Relaxed point defects in Li2Mo3S4 (P1)

Each is one defect in a periodic cell, named by the atoms that it adds and removes. Nearby atoms may have rearranged, and its site needn't be the most stable one. Unless it was free, the lattice is the bulk crystal's, which may come from another functional.

One Mo vacancy (Li12Mo17S24, charge -2, atomic moments summing to 1.7 μB), loosely relaxed in r2SCAN:
53
Lattice="7.2171 -6.6339 -0.0946 7.194 0.7328 -6.7135 5.6677 5.9861 6.6247" pbc="T T T"
Li 14.372 -5.687 -6.693
Li 10.232 -1.861 -6.475
S 8.456 -0.589 -5.117
S 11.323 -2.9 -4.628
S 14.705 -4.04 -4.045
Mo 10.571 -0.552 -3.802
Mo 12.32 -4.908 -3.582
Mo 11.817 1.726 -3.469
Mo 8.38 0.541 -2.872
Mo 10.11 -3.799 -2.633
Li 7.159 -2.415 -2.381
S 5.897 -0.365 -2.388
S 12.608 -0.403 -2.399
Li 14.048 -2.532 -2.3
S 16.081 -1.369 -1.867
S 9.353 -1.479 -1.818
Mo 10.497 0.672 -1.493
Mo 3.846 0.647 -1.416
S 12.195 -3.808 -1.326
S 11.814 2.73 -1.142
S 15.12 1.805 -0.751
S 8.952 -4.884 -0.708
S 8.367 1.69 -0.648
Li 9.705 3.617 -0.305
Li 6.703 0.063 -0.053
Li 13.221 0.444 -0.129
Li 9.832 -2.623 0.249
S 17.864 -0.117 0.889
S 4.528 -0.157 1.027
S 11.173 -0.14 0.986
Li 5.775 3.416 1.047
Li 12.534 3.491 1.032
Li 6.383 -3.276 1.101
S 14.573 -1.209 1.498
S 7.937 -1.326 1.589
Mo 15.752 0.971 1.648
Mo 9.042 0.916 1.721
Mo 2.398 0.904 1.809
S 10.255 3.069 2.033
S 10.861 -3.601 2.133
S 13.7 1.997 2.6
S 6.999 1.947 2.675
Mo 10.056 -1.25 2.898
Mo 9.487 5.416 2.857
Mo 11.273 1.087 3.136
Mo 14.501 -0.111 3.701
Mo 7.825 -0.159 3.797
Mo 9.052 2.181 4.049
Li 5.931 3.518 4.233
S 12.105 -0.977 4.274
S 8.268 4.526 4.844
Mo 10.029 0.022 5.208
S 11.151 2.23 5.375

One Mo vacancy (Li12Mo17S24, charge -4), relaxed in r2SCAN:
53
Lattice="7.2171 -6.6339 -0.0946 7.194 0.7328 -6.7135 5.6677 5.9861 6.6247" pbc="T T T"
Li 14.386 -5.634 -6.629
Li 10.244 -1.835 -6.462
S 8.458 -0.608 -5.157
Mo 9.597 1.642 -4.854
S 11.315 -2.918 -4.635
S 14.677 -4.027 -4.047
Mo 10.556 -0.566 -3.792
Mo 12.317 -4.906 -3.587
Mo 11.762 1.724 -3.475
Mo 8.351 0.541 -2.889
Mo 10.097 -3.8 -2.637
Li 7.173 -2.388 -2.429
S 5.898 -0.381 -2.363
S 12.614 -0.424 -2.397
Li 14.043 -2.537 -2.284
S 16.09 -1.384 -1.871
S 9.33 -1.5 -1.814
Mo 10.498 0.66 -1.479
Mo 3.843 0.64 -1.404
S 12.183 -3.808 -1.325
S 11.842 2.739 -1.113
S 15.135 1.798 -0.751
S 8.96 -4.877 -0.695
S 8.351 1.693 -0.645
Li 9.726 3.566 -0.339
Li 13.113 0.674 -0.201
Li 6.707 0.039 -0.069
Li 9.93 -2.625 0.2
S 17.866 -0.131 0.89
S 4.538 -0.191 1.021
S 11.185 -0.143 0.975
Li 5.775 3.363 1.045
Li 12.533 3.552 1.046
Li 6.374 -3.242 1.133
S 14.575 -1.229 1.51
S 7.946 -1.33 1.583
Mo 15.747 0.953 1.649
Mo 9.04 0.914 1.711
S 10.255 3.066 2.033
S 10.885 -3.563 2.098
S 13.691 1.982 2.577
S 6.989 1.93 2.693
Mo 10.061 -1.251 2.897
Mo 9.486 5.41 2.874
Mo 11.276 1.079 3.135
Mo 14.499 -0.118 3.71
Mo 7.823 -0.164 3.79
Mo 9.058 2.172 4.049
S 12.108 -0.985 4.285
Li 5.958 3.501 4.259
S 8.267 4.515 4.847
Mo 10.036 0.011 5.208
S 11.165 2.22 5.378

One Mo vacancy (Li12Mo17S24, charge -1, atomic moments summing to 0.9 μB), loosely relaxed in r2SCAN:
53
Lattice="7.2171 -6.6339 -0.0946 7.194 0.7328 -6.7135 5.6677 5.9861 6.6247" pbc="T T T"
Li 14.362 -5.69 -6.706
Li 10.245 -1.883 -6.481
S 8.477 -0.57 -5.127
Mo 9.618 1.659 -4.795
S 11.329 -2.896 -4.607
S 14.711 -4.046 -4.041
Mo 10.576 -0.558 -3.785
Mo 12.319 -4.917 -3.57
Mo 11.866 1.72 -3.481
Mo 8.315 0.481 -2.894
Mo 10.111 -3.806 -2.611
Li 7.157 -2.434 -2.368
S 5.883 -0.384 -2.388
S 12.606 -0.392 -2.383
Li 14.04 -2.524 -2.296
S 16.081 -1.366 -1.885
S 9.356 -1.471 -1.806
Mo 10.489 0.706 -1.513
Mo 3.848 0.637 -1.41
S 12.2 -3.819 -1.319
S 11.795 2.742 -1.179
S 15.125 1.808 -0.753
S 8.965 -4.902 -0.671
S 8.359 1.668 -0.687
Li 9.68 3.626 -0.306
Li 6.689 0.058 -0.051
Li 13.241 0.432 -0.113
Li 9.822 -2.628 0.256
S 17.861 -0.113 0.892
S 4.504 -0.152 1.044
S 11.159 -0.135 0.954
Li 5.797 3.44 1.04
Li 12.532 3.493 1.03
Li 6.382 -3.281 1.087
S 14.574 -1.2 1.502
S 7.927 -1.323 1.586
Mo 9.039 0.922 1.712
Mo 15.753 0.976 1.658
S 10.252 3.072 2.02
S 10.879 -3.599 2.138
S 13.704 2 2.61
S 7.01 1.959 2.664
Mo 10.052 -1.248 2.88
Mo 9.484 5.412 2.855
Mo 11.273 1.092 3.12
Mo 14.5 -0.113 3.71
Mo 7.827 -0.154 3.79
Mo 9.055 2.185 4.042
Li 5.953 3.537 4.224
S 12.102 -0.974 4.257
S 8.27 4.523 4.847
Mo 10.03 0.023 5.195
S 11.151 2.225 5.364

One Mo vacancy (Li12Mo17S24, charge -3, atomic moments summing to 0.9 μB), relaxed in r2SCAN:
53
Lattice="7.2171 -6.6339 -0.0946 7.194 0.7328 -6.7135 5.6677 5.9861 6.6247" pbc="T T T"
Li 14.374 -5.629 -6.64
Li 10.249 -1.836 -6.461
S 8.459 -0.582 -5.157
Mo 9.612 1.653 -4.84
S 11.322 -2.914 -4.626
S 14.692 -4.05 -4.043
Mo 10.555 -0.565 -3.793
Mo 12.318 -4.92 -3.578
Mo 11.804 1.716 -3.479
Mo 8.31 0.475 -2.885
Mo 10.1 -3.807 -2.633
Li 7.175 -2.399 -2.406
S 5.88 -0.391 -2.366
S 12.609 -0.415 -2.395
Li 14.045 -2.539 -2.289
S 16.088 -1.379 -1.872
S 9.346 -1.5 -1.807
Mo 10.481 0.683 -1.51
Mo 3.837 0.638 -1.406
S 12.187 -3.817 -1.323
S 11.838 2.738 -1.128
S 15.139 1.8 -0.75
S 8.959 -4.878 -0.693
S 8.353 1.677 -0.662
Li 9.717 3.569 -0.345
Li 13.115 0.669 -0.194
Li 6.704 0.041 -0.067
Li 9.929 -2.628 0.212
S 17.862 -0.132 0.893
S 4.533 -0.179 1.029
S 11.173 -0.139 0.976
Li 5.791 3.391 1.043
Li 12.526 3.559 1.045
Li 6.384 -3.258 1.132
S 14.572 -1.215 1.505
S 7.94 -1.329 1.588
Mo 9.039 0.915 1.715
Mo 15.749 0.958 1.652
S 10.252 3.066 2.029
S 10.902 -3.569 2.11
S 13.694 1.991 2.586
S 7.001 1.942 2.684
Mo 10.059 -1.25 2.894
Mo 9.479 5.406 2.867
Mo 11.276 1.082 3.131
Mo 14.496 -0.116 3.707
Mo 7.826 -0.162 3.794
Mo 9.059 2.176 4.047
S 12.107 -0.982 4.278
Li 5.959 3.509 4.253
S 8.261 4.517 4.849
Mo 10.035 0.014 5.205
S 11.163 2.221 5.374

One S vacancy (Li12Mo18S23, charge -2), loosely relaxed in r2SCAN:
53
Lattice="7.2171 -6.6339 -0.0946 7.194 0.7328 -6.7135 5.6677 5.9861 6.6247" pbc="T T T"
Li 10.148 -1.931 -6.43
S 8.457 -0.599 -5.201
S 11.329 -2.89 -4.599
S 14.723 -3.97 -4.213
Mo 10.55 -0.519 -3.798
Mo 12.337 -4.896 -3.548
Mo 11.781 1.771 -3.498
Mo 8.31 0.609 -2.977
Mo 9.501 2.857 -2.692
Mo 10.12 -3.796 -2.612
Li 13.818 -2.367 -2.534
Li 7.111 -2.435 -2.394
S 5.955 -0.315 -2.308
S 12.556 -0.304 -2.342
S 16 -1.498 -1.802
S 9.261 -1.407 -1.845
Mo 3.882 0.659 -1.377
Mo 10.335 0.762 -1.417
S 12.247 -3.792 -1.296
S 11.543 2.897 -1.264
S 8.959 -4.894 -0.743
S 15.066 1.768 -0.711
Li 7.168 0.527 -0.236
Li 13.312 0.143 -0.073
Li 7.168 -6.41 -0.03
Li 9.214 3.243 0.022
Li 9.812 -2.421 0.21
S 17.898 -0.121 0.934
Li 6.295 -3.057 1.017
S 11.186 -0.182 1.009
Li 12.493 3.469 0.988
S 4.584 -0.161 1.051
Li 5.842 3.467 1.148
S 14.655 -1.268 1.517
S 7.946 -1.289 1.592
Mo 2.43 0.903 1.71
Mo 15.786 0.953 1.676
Mo 9.124 0.885 1.771
S 10.87 -3.598 1.977
S 10.324 3.036 2.127
S 13.719 1.963 2.623
S 7.05 1.901 2.679
Mo 10.059 -1.306 2.926
Mo 9.558 5.41 2.9
Mo 11.315 1.007 3.2
Mo 14.545 -0.147 3.724
Mo 7.809 -0.206 3.819
Mo 9.092 2.118 4.107
S 12.127 -1.081 4.292
Li 6.162 3.445 4.407
S 8.347 4.505 4.886
Mo 10.026 -0.071 5.235
S 11.181 2.116 5.432

One interstitial Mo atom (Li12Mo19S24, charge +2, atomic moments summing to 1.8 μB), loosely relaxed in r2SCAN:
55
Lattice="7.2171 -6.6339 -0.0946 7.194 0.7328 -6.7135 5.6677 5.9861 6.6247" pbc="T T T"
Li 10.229 -1.961 -6.496
S 8.51 -0.602 -5.164
S 11.375 -2.896 -4.649
S 14.791 -4.041 -4.116
Mo 10.605 -0.579 -3.816
Mo 12.372 -4.903 -3.601
Mo 11.828 1.72 -3.436
Mo 8.341 0.488 -2.949
Mo 10.112 -3.81 -2.681
Mo 9.58 2.795 -2.573
Li 7.155 -2.514 -2.476
Li 13.952 -2.39 -2.473
S 5.937 -0.402 -2.463
S 12.607 -0.364 -2.375
S 9.311 -1.5 -1.878
S 16.09 -1.452 -1.843
S 12.183 -3.682 -1.443
Mo 3.907 0.621 -1.414
Mo 10.501 0.587 -1.438
S 11.638 2.755 -1.217
S 8.974 -4.939 -0.772
S 15.156 1.792 -0.773
S 8.301 1.643 -0.713
Li 6.897 -0.37 -0.28
Li 7.24 -6.527 -0.109
Li 13.303 0.392 -0.067
Li 9.547 -2.64 0.177
Li 8.867 3.851 0.259
Mo 5.508 2.103 0.803
S 11.153 -0.204 0.945
S 17.954 -0.107 0.875
Li 6.37 -3.335 0.989
S 4.591 -0.231 0.974
Li 12.448 3.586 1.045
S 14.711 -1.193 1.393
S 7.906 -1.374 1.626
Mo 15.825 0.969 1.608
Mo 2.432 0.876 1.746
Mo 9.04 0.872 1.727
Li 12.604 -1.888 1.885
S 10.824 -3.64 1.981
S 10.269 3.007 2.02
S 13.722 1.93 2.523
S 6.996 1.915 2.754
Mo 9.571 5.409 2.825
Mo 10.038 -1.297 2.86
Mo 11.3 1.019 3.097
Mo 14.568 -0.153 3.649
Mo 7.821 -0.198 3.805
Mo 9.113 2.145 4.04
S 12.144 -1.1 4.194
Li 6.215 3.413 4.618
S 8.378 4.513 4.826
Mo 10.077 -0.044 5.184
S 11.203 2.138 5.321

One interstitial Mo atom (Li12Mo19S24, charge +4, atomic moments summing to 1.7 μB), loosely relaxed in r2SCAN:
55
Lattice="7.2171 -6.6339 -0.0946 7.194 0.7328 -6.7135 5.6677 5.9861 6.6247" pbc="T T T"
Li 10.227 -2.002 -6.508
S 8.545 -0.558 -5.17
S 11.388 -2.892 -4.606
S 14.837 -4.044 -4.161
Mo 10.625 -0.602 -3.777
Mo 12.395 -4.906 -3.585
Mo 11.883 1.682 -3.394
Mo 8.383 0.51 -2.967
Mo 10.097 -3.804 -2.655
Mo 9.622 2.799 -2.586
Li 7.14 -2.514 -2.49
Li 13.948 -2.433 -2.469
S 5.959 -0.391 -2.477
S 12.609 -0.381 -2.313
S 9.298 -1.489 -1.866
S 16.097 -1.448 -1.856
S 12.104 -3.763 -1.356
Mo 3.908 0.596 -1.409
Mo 10.507 0.585 -1.414
S 11.663 2.741 -1.201
S 8.963 -4.945 -0.786
S 15.16 1.788 -0.775
S 8.333 1.664 -0.745
Li 6.952 -0.379 -0.315
Li 7.228 -6.51 -0.129
Li 13.3 0.467 0
Li 9.476 -2.657 0.189
Li 8.909 3.883 0.247
S 11.135 -0.191 0.94
S 17.962 -0.08 0.881
Mo 5.297 1.97 0.919
Li 6.356 -3.373 0.968
S 4.593 -0.311 0.961
Li 12.437 3.636 1.062
S 14.737 -1.183 1.39
S 7.885 -1.361 1.628
Mo 15.84 0.983 1.62
Mo 2.529 0.883 1.659
Mo 9.032 0.875 1.703
Li 12.609 -1.833 1.848
S 10.776 -3.588 2.043
S 10.268 3.012 2.011
S 13.728 1.937 2.524
S 6.986 1.902 2.681
Mo 10.031 -1.29 2.845
Mo 9.59 5.416 2.817
Mo 11.292 1.033 3.085
Mo 14.571 -0.147 3.644
Mo 7.821 -0.213 3.808
Mo 9.103 2.15 4.024
S 12.133 -1.071 4.184
Li 6.204 3.429 4.589
S 8.368 4.502 4.789
Mo 10.072 -0.033 5.174
S 11.177 2.153 5.305

One interstitial Mo atom (Li12Mo19S24, charge -2), loosely relaxed in r2SCAN:
55
Lattice="7.2171 -6.6339 -0.0946 7.194 0.7328 -6.7135 5.6677 5.9861 6.6247" pbc="T T T"
Li 10.377 -1.838 -6.486
S 8.548 -0.607 -5.169
S 11.408 -2.871 -4.574
S 14.761 -4.022 -4.073
Mo 10.636 -0.518 -3.777
Mo 12.385 -4.904 -3.556
Mo 11.83 1.845 -3.412
Mo 8.342 0.497 -2.929
Mo 10.186 -3.823 -2.598
Li 13.878 -2.343 -2.504
S 5.927 -0.46 -2.48
Mo 9.531 2.839 -2.501
Li 7.213 -2.525 -2.43
S 12.609 -0.325 -2.311
S 9.351 -1.49 -1.793
S 16.051 -1.433 -1.76
Mo 3.964 0.59 -1.379
Mo 10.499 0.65 -1.404
S 12.344 -3.75 -1.295
S 11.621 2.837 -1.161
S 9.012 -4.913 -0.706
S 8.204 1.589 -0.735
S 15.132 1.839 -0.734
Li 7.077 -0.632 -0.361
Li 7.256 -6.488 -0.042
Li 13.252 0.517 -0.041
Li 9.612 -2.725 0.274
Li 8.583 3.749 0.329
Mo 6.22 1.605 0.587
S 17.94 -0.091 0.9
Li 6.374 -3.396 1.036
Li 12.613 -2.373 1.037
S 11.157 -0.2 0.996
S 4.592 -0.103 0.987
Li 12.388 3.662 1.094
S 14.605 -1.136 1.452
S 7.938 -1.432 1.684
Mo 9.007 0.822 1.655
Mo 15.821 1.003 1.667
Mo 2.457 0.909 1.792
S 10.2 3.005 1.99
S 10.842 -3.612 2.156
S 13.747 1.989 2.597
S 6.933 1.903 2.792
Mo 9.529 5.418 2.836
Mo 10.054 -1.292 2.946
Mo 11.273 1.036 3.126
Mo 14.549 -0.113 3.701
Mo 7.804 -0.17 3.839
Mo 9.057 2.14 4.025
S 12.135 -1.015 4.289
Li 6.115 3.486 4.459
S 8.34 4.516 4.817
Mo 10.056 -0.008 5.227
S 11.159 2.21 5.351

One interstitial Mo atom (Li12Mo19S24, charge -4), loosely relaxed in r2SCAN:
55
Lattice="7.2171 -6.6339 -0.0946 7.194 0.7328 -6.7135 5.6677 5.9861 6.6247" pbc="T T T"
Li 14.358 -5.649 -6.684
Li 9.987 -1.953 -6.397
S 8.412 -0.497 -5.123
S 11.307 -2.869 -4.62
S 14.696 -3.949 -4.141
Mo 10.519 -0.478 -3.826
Mo 12.309 -4.897 -3.536
Mo 11.757 1.858 -3.545
Mo 8.305 0.602 -2.91
Mo 10.105 -3.78 -2.61
Li 13.737 -2.364 -2.593
Mo 9.513 2.941 -2.626
S 12.542 -0.29 -2.481
Li 7.06 -2.483 -2.399
S 5.923 -0.346 -2.323
S 9.3 -1.409 -1.828
S 15.74 -1.423 -1.683
Mo 10.548 0.745 -1.485
Mo 3.853 0.677 -1.369
S 12.229 -3.766 -1.334
Mo 17.03 0.67 -1.341
S 11.59 3.023 -1.338
S 8.928 -4.884 -0.752
S 8.389 1.801 -0.674
S 14.893 1.845 -0.707
Li 13.494 -0.24 -0.276
Li 10.692 -2.177 0
Li 6.721 0.109 0.002
Li 9.708 4.091 0.168
Li 6.443 3.249 0.683
S 11.331 0.155 0.752
Li 12.328 2.377 0.794
S 17.867 -0.164 0.95
Li 6.339 -3.154 1.026
S 4.512 -0.111 1.028
S 14.673 -1.3 1.467
S 7.929 -1.301 1.617
Mo 2.391 0.985 1.74
Mo 15.766 0.97 1.669
Mo 9.17 0.867 1.785
S 10.913 -3.453 2.033
Mo 12.333 -1.414 2.152
S 10.368 3.017 2.206
S 7.008 1.95 2.632
S 13.727 1.984 2.662
Mo 9.527 5.4 2.922
Mo 9.887 -1.397 3.122
Mo 11.296 0.856 3.369
Mo 14.483 -0.139 3.65
Mo 7.698 -0.116 3.803
Mo 9.018 2.149 4.124
Li 6.229 3.511 4.296
S 11.962 -1.154 4.563
S 8.307 4.524 4.911
S 11.097 2.102 5.499

One interstitial Mo atom (Li12Mo19S24, charge +3, atomic moments summing to 2.6 μB), loosely relaxed in r2SCAN:
55
Lattice="7.2171 -6.6339 -0.0946 7.194 0.7328 -6.7135 5.6677 5.9861 6.6247" pbc="T T T"
Li 10.219 -1.969 -6.49
S 8.51 -0.603 -5.162
S 11.364 -2.894 -4.635
S 14.792 -4.035 -4.148
Mo 10.597 -0.582 -3.798
Mo 12.383 -4.904 -3.608
Mo 11.825 1.741 -3.45
Mo 8.327 0.496 -2.961
Mo 10.102 -3.811 -2.669
Mo 9.562 2.796 -2.586
Li 7.136 -2.52 -2.503
Li 13.937 -2.37 -2.529
S 5.938 -0.397 -2.469
S 12.589 -0.348 -2.345
S 9.283 -1.5 -1.875
S 16.081 -1.458 -1.863
S 12.187 -3.732 -1.442
Mo 3.921 0.629 -1.415
Mo 10.483 0.593 -1.442
S 11.609 2.755 -1.211
S 8.986 -4.957 -0.767
S 15.162 1.779 -0.767
S 8.238 1.666 -0.713
Li 6.929 -0.443 -0.311
Li 7.236 -6.518 -0.106
Li 13.282 0.436 -0.031
Li 9.512 -2.659 0.19
Li 8.907 3.873 0.249
Mo 5.666 2.082 0.767
S 11.118 -0.203 0.93
S 17.949 -0.111 0.87
Li 6.349 -3.331 0.974
S 4.626 -0.211 1.001
Li 12.431 3.608 1.052
S 14.713 -1.207 1.399
S 7.898 -1.381 1.638
Mo 15.824 0.967 1.61
Mo 2.446 0.873 1.738
Mo 9.028 0.869 1.726
S 10.911 -3.657 1.94
Li 12.591 -1.829 1.909
S 10.27 3 2.027
S 13.723 1.919 2.522
S 7 1.945 2.8
Mo 9.575 5.409 2.829
Mo 10.037 -1.305 2.852
Mo 11.299 1.01 3.089
Mo 14.575 -0.154 3.659
Mo 7.822 -0.206 3.809
Mo 9.117 2.139 4.047
S 12.139 -1.101 4.195
Li 6.205 3.429 4.679
S 8.391 4.515 4.834
Mo 10.079 -0.055 5.179
S 11.211 2.126 5.313

One interstitial Mo atom (Li12Mo19S24, charge +1, atomic moments summing to 2.6 μB), loosely relaxed in r2SCAN:
55
Lattice="7.2171 -6.6339 -0.0946 7.194 0.7328 -6.7135 5.6677 5.9861 6.6247" pbc="T T T"
Li 10.223 -1.915 -6.472
S 8.481 -0.599 -5.149
S 11.356 -2.883 -4.638
S 14.768 -4.022 -4.138
Mo 10.579 -0.555 -3.795
Mo 12.362 -4.902 -3.604
Mo 11.805 1.752 -3.453
Mo 8.312 0.51 -2.939
Mo 10.12 -3.822 -2.665
Mo 9.545 2.827 -2.585
Li 7.17 -2.516 -2.482
Li 13.907 -2.349 -2.541
S 5.932 -0.408 -2.474
S 12.584 -0.339 -2.358
S 9.307 -1.487 -1.846
S 16.056 -1.456 -1.847
S 12.228 -3.703 -1.445
Mo 3.922 0.618 -1.428
Mo 10.496 0.623 -1.434
S 11.609 2.808 -1.221
S 8.997 -4.957 -0.765
S 15.154 1.79 -0.758
S 8.195 1.695 -0.702
Li 6.873 -0.474 -0.301
Li 7.232 -6.505 -0.104
Li 13.283 0.393 -0.066
Li 9.619 -2.667 0.198
Li 8.893 3.867 0.258
Mo 5.99 1.948 0.623
S 11.119 -0.191 0.942
S 17.941 -0.117 0.864
Li 6.349 -3.328 0.995
S 4.581 -0.175 0.981
Li 12.425 3.593 1.041
S 14.697 -1.201 1.394
S 7.897 -1.384 1.634
Mo 15.815 0.968 1.617
Mo 9.015 0.871 1.722
Li 12.575 -1.957 1.84
Mo 2.424 0.877 1.757
S 10.881 -3.655 2.007
S 10.264 2.998 2.028
S 13.718 1.926 2.533
S 6.996 1.924 2.819
Mo 9.563 5.405 2.821
Mo 10.022 -1.306 2.871
Mo 11.293 1.007 3.099
Mo 14.566 -0.158 3.655
Mo 7.814 -0.193 3.816
Mo 9.117 2.134 4.051
S 12.136 -1.107 4.19
Li 6.2 3.425 4.639
S 8.384 4.507 4.83
Mo 10.072 -0.057 5.187
S 11.226 2.124 5.328

One interstitial Mo atom (Li12Mo19S24, charge +5, atomic moments summing to 0.9 μB), relaxed in r2SCAN:
55
Lattice="7.2171 -6.6339 -0.0946 7.194 0.7328 -6.7135 5.6677 5.9861 6.6247" pbc="T T T"
Li 10.22 -2.003 -6.509
S 8.543 -0.558 -5.158
S 11.386 -2.881 -4.594
S 14.829 -4.051 -4.15
Mo 10.616 -0.602 -3.762
Mo 12.4 -4.9 -3.584
Mo 11.903 1.681 -3.406
Mo 8.371 0.501 -2.957
Mo 10.102 -3.798 -2.638
Mo 9.595 2.794 -2.564
Li 7.139 -2.513 -2.488
Li 13.943 -2.423 -2.475
S 5.953 -0.392 -2.489
S 12.611 -0.367 -2.311
S 9.297 -1.486 -1.851
S 16.098 -1.443 -1.872
S 12.122 -3.77 -1.352
Mo 3.906 0.59 -1.411
Mo 10.502 0.593 -1.415
S 11.668 2.745 -1.214
S 8.961 -4.952 -0.783
S 15.156 1.788 -0.788
S 8.331 1.652 -0.744
Li 6.946 -0.396 -0.316
Li 7.225 -6.517 -0.126
Li 13.301 0.477 0.006
Li 9.481 -2.673 0.195
Li 8.908 3.889 0.244
S 11.136 -0.199 0.936
S 17.96 -0.066 0.882
Mo 5.266 1.967 0.938
Li 6.354 -3.381 0.962
S 4.594 -0.299 0.96
Li 12.443 3.636 1.058
S 14.741 -1.175 1.391
S 7.897 -1.371 1.628
Mo 15.838 0.996 1.622
Mo 2.519 0.882 1.669
Mo 9.041 0.866 1.692
Li 12.618 -1.823 1.854
S 10.273 3.008 2.005
S 10.797 -3.603 2.078
S 13.734 1.94 2.538
S 6.999 1.909 2.642
Mo 10.043 -1.306 2.841
Mo 9.591 5.417 2.807
Mo 11.298 1.033 3.079
Mo 14.571 -0.145 3.646
Mo 7.815 -0.221 3.795
Mo 9.097 2.157 4.01
S 12.134 -1.063 4.182
Li 6.209 3.432 4.582
S 8.37 4.501 4.779
Mo 10.07 -0.029 5.169
S 11.165 2.157 5.292

One interstitial Mo atom (Li12Mo19S24, charge -1, atomic moments summing to 0.9 μB), loosely relaxed in r2SCAN:
55
Lattice="7.2171 -6.6339 -0.0946 7.194 0.7328 -6.7135 5.6677 5.9861 6.6247" pbc="T T T"
Li 10.366 -1.849 -6.49
S 8.548 -0.598 -5.167
S 11.402 -2.87 -4.576
S 14.762 -4.026 -4.083
Mo 10.629 -0.521 -3.777
Mo 12.383 -4.913 -3.562
Mo 11.833 1.83 -3.397
Mo 8.343 0.494 -2.931
Mo 10.174 -3.816 -2.602
Li 13.882 -2.356 -2.497
S 5.927 -0.456 -2.483
Mo 9.532 2.838 -2.51
Li 7.206 -2.525 -2.439
S 12.606 -0.336 -2.307
S 9.349 -1.492 -1.799
S 16.056 -1.433 -1.76
Mo 3.942 0.588 -1.404
Mo 10.503 0.641 -1.4
S 12.311 -3.795 -1.306
S 11.611 2.832 -1.158
S 9.021 -4.925 -0.708
S 8.227 1.6 -0.739
S 15.139 1.834 -0.73
Li 7.095 -0.619 -0.37
Li 7.254 -6.494 -0.05
Li 13.249 0.528 -0.038
Li 9.604 -2.724 0.281
Li 8.597 3.761 0.334
Mo 6.253 1.645 0.605
S 17.938 -0.096 0.897
Li 6.369 -3.39 1.033
Li 12.602 -2.359 1.037
S 11.149 -0.193 0.993
S 4.611 -0.102 0.987
Li 12.38 3.676 1.091
S 14.609 -1.132 1.457
S 7.934 -1.432 1.688
Mo 8.999 0.827 1.667
Mo 15.821 1.004 1.662
Mo 2.457 0.905 1.803
S 10.199 3.006 1.996
S 10.848 -3.615 2.162
S 13.747 1.989 2.588
S 6.939 1.909 2.824
Mo 9.532 5.411 2.829
Mo 10.053 -1.289 2.939
Mo 11.272 1.041 3.124
Mo 14.558 -0.11 3.7
Mo 7.808 -0.177 3.848
Mo 9.063 2.142 4.034
S 12.136 -1.011 4.274
Li 6.102 3.491 4.474
S 8.333 4.51 4.815
Mo 10.06 -0.009 5.225
S 11.168 2.204 5.35

One interstitial Mo atom (Li12Mo19S24, charge -3, atomic moments summing to 0.8 μB), loosely relaxed in r2SCAN:
55
Lattice="7.2171 -6.6339 -0.0946 7.194 0.7328 -6.7135 5.6677 5.9861 6.6247" pbc="T T T"
Li 14.343 -5.62 -6.653
Li 9.961 -1.971 -6.382
S 8.411 -0.491 -5.117
S 11.276 -2.881 -4.617
S 14.692 -3.947 -4.145
Mo 10.52 -0.477 -3.822
Mo 12.295 -4.898 -3.543
Mo 11.758 1.854 -3.528
Mo 8.302 0.606 -2.908
Mo 10.085 -3.795 -2.602
Li 13.746 -2.36 -2.596
Mo 9.508 2.943 -2.618
S 12.544 -0.292 -2.471
Li 7.061 -2.463 -2.417
S 5.918 -0.334 -2.336
S 9.3 -1.409 -1.832
S 15.782 -1.415 -1.715
Mo 10.537 0.745 -1.478
Mo 3.86 0.677 -1.368
Mo 17.073 0.685 -1.37
S 12.214 -3.761 -1.348
S 11.583 3.021 -1.329
S 8.936 -4.892 -0.735
S 8.375 1.802 -0.681
S 14.919 1.825 -0.707
Li 13.487 -0.248 -0.273
Li 10.669 -2.198 0.006
Li 6.729 0.087 -0.015
Li 9.719 4.115 0.156
Li 6.469 3.221 0.65
S 11.319 0.144 0.774
Li 12.33 2.385 0.79
S 17.845 -0.161 0.946
Li 6.318 -3.14 1.033
S 4.523 -0.103 1.038
S 14.687 -1.32 1.451
S 7.938 -1.301 1.62
Mo 15.741 0.942 1.683
Mo 2.391 0.985 1.748
Mo 9.145 0.885 1.765
S 10.911 -3.47 2.051
Mo 12.356 -1.46 2.133
S 10.352 3.012 2.185
S 13.693 1.946 2.676
S 7.007 1.952 2.651
Mo 9.517 5.393 2.934
Mo 9.918 -1.359 3.093
Mo 11.289 0.933 3.306
Mo 14.482 -0.178 3.715
Mo 7.71 -0.117 3.806
Mo 9.015 2.151 4.121
Li 6.233 3.497 4.353
S 12.02 -1.09 4.539
S 8.324 4.523 4.936
S 11.106 2.122 5.473

One interstitial S atom (Li12Mo18S25, charge +2), relaxed in r2SCAN:
55
Lattice="7.2171 -6.6339 -0.0946 7.194 0.7328 -6.7135 5.6677 5.9861 6.6247" pbc="T T T"
Li 10.089 -1.935 -6.429
S 8.407 -0.633 -5.047
Mo 9.569 1.556 -4.888
S 11.319 -2.938 -4.705
S 14.748 -4.093 -4.109
Mo 10.545 -0.61 -3.746
Mo 12.334 -4.93 -3.634
Mo 11.804 1.737 -3.466
Li 14.093 -2.135 -2.948
Mo 8.297 0.465 -2.836
Mo 10.125 -3.795 -2.679
Mo 9.545 2.771 -2.525
Li 7.159 -2.473 -2.422
S 5.902 -0.39 -2.356
S 12.622 -0.288 -2.417
S 12.346 -3.316 -1.855
S 9.31 -1.503 -1.773
S 16.057 -1.433 -1.824
Mo 10.552 0.59 -1.396
Mo 3.918 0.635 -1.326
S 11.652 2.78 -1.219
S 15.139 1.757 -0.754
S 9.019 -4.929 -0.723
S 8.434 1.629 -0.653
Li 7.201 -6.469 -0.072
Li 13.352 0.234 -0.078
Li 6.644 0.105 -0.018
S 5.332 2.289 -0.025
Li 9.575 -2.708 0.268
Li 8.96 3.879 0.282
Li 6.332 -3.276 0.929
S 17.899 -0.196 0.875
S 11.202 -0.229 0.98
Li 12.445 3.513 1.029
S 4.513 -0.272 1.143
S 14.685 -1.257 1.475
Li 12.75 -2.583 1.559
S 7.906 -1.327 1.604
Mo 15.78 0.92 1.618
Mo 9.076 0.892 1.737
S 10.313 3.005 2.083
S 10.742 -3.689 2.159
S 13.74 1.927 2.568
S 7.057 1.932 2.741
Mo 10.054 -1.299 2.873
Mo 9.556 5.381 2.875
Mo 11.34 0.993 3.122
Mo 14.581 -0.155 3.707
Mo 7.842 -0.18 3.81
Mo 9.145 2.111 4.082
S 12.154 -1.104 4.219
Li 6.238 3.401 4.563
S 8.409 4.53 4.901
Mo 10.098 -0.071 5.205
S 11.257 2.091 5.343
